Relaxed structures: Fm-3m KBr(100) on Fm-3m PbTe(100)

1 cell of KBr(100) on 1 of PbTe(100), with [01-1] along [011]; the film is strained by −0.6% and −0.6% in the plane and +0.4% along its normal. The learned potential PET-MAD placed the film on the substrate, for up to three pairs of terminations. DFT then relaxed up to 6 Å on each side of the interface, with the rest of the substrate held and the rest of the film rigid, and the same atoms of each slab alone.

The interface (6 Br, 6 K, 7 Pb and 7 Te atoms), relaxed in r2SCAN+rVV10:
26
Lattice="4.6017 0 0 0 4.6017 0 0 0 53.76" pbc="T T F"
Te 2.296 2.303 7.221
Pb 4.596 0.011 7.371
Pb 2.304 2.302 10.343
Te 0 4.597 10.442
Pb 0 0 13.736
Te 2.301 2.301 13.736
Te 0 0 16.989
Pb 2.301 2.301 16.989
Pb 0 0 20.243
Te 2.301 2.301 20.243
Pb 2.298 2.287 23.545
Te 4.6 4.583 23.524
Te 2.295 2.288 26.7
Pb 4.594 4.595 26.654
Br 4.597 4.593 30.089
K 2.296 2.291 30.152
K 4.595 0.019 33.384
Br 2.295 2.319 33.415
Br 0.003 0.015 36.673
K 2.304 2.316 36.673
K 0.003 0.015 39.958
Br 2.304 2.316 39.958
Br 4.6 0.014 43.236
K 2.315 2.324 43.246
K 0.004 0.015 46.51
Br 2.304 2.314 46.525

The strained slab of Fm-3m KBr(100) alone (6 Br and 6 K atoms), relaxed in r2SCAN+rVV10:
12
Lattice="4.6017 0 0 0 4.6017 0 0 0 30.24" pbc="T T F"
K 2.31 2.295 6.944
Br 0.007 4.599 6.912
K 0.013 0.009 10.185
Br 2.314 2.313 10.207
Br 0.008 0.016 13.476
K 2.309 2.317 13.476
K 0.008 0.016 16.761
Br 2.309 2.317 16.761
Br 0.004 0.015 20.039
K 2.32 2.325 20.049
K 0.009 0.015 23.313
Br 2.309 2.315 23.328
